Relaxed crystal structures

Na2Sr2O3 (R-3m), relaxed in r2SCAN+rVV10:
{"group": "R-3m", "cell": {"a": 3.701, "c": 27.365}, "sites": [["O", "3a", 0, 0, 0], ["Sr", "6c", 0, 0, 0.3868], ["O", "6c", 0, 0, 0.2268], ["Na", "6c", 0, 0, 0.1379]]}

Sr2SnO4 (I4/mmm), relaxed in r2SCAN+rVV10:
{"group": "I4/mmm", "cell": {"a": 4.041, "c": 12.597}, "sites": [["Sn", "2a", 0, 0, 0], ["Sr", "4e", 0, 0, 0.3537], ["O", "4c", 0, 0.5, 0], ["O", "4e", 0, 0, 0.1635]]}

Sr3PbO4 (Pm-3m), relaxed in r2SCAN+rVV10:
{"group": "Pm-3m", "cell": {"a": 5.149}, "sites": [["Pb", "1a", 0, 0, 0], ["Sr", "3c", 0, 0.5, 0.5], ["O", "1b", 0.5, 0.5, 0.5], ["O", "3d", 0.5, 0, 0]]}
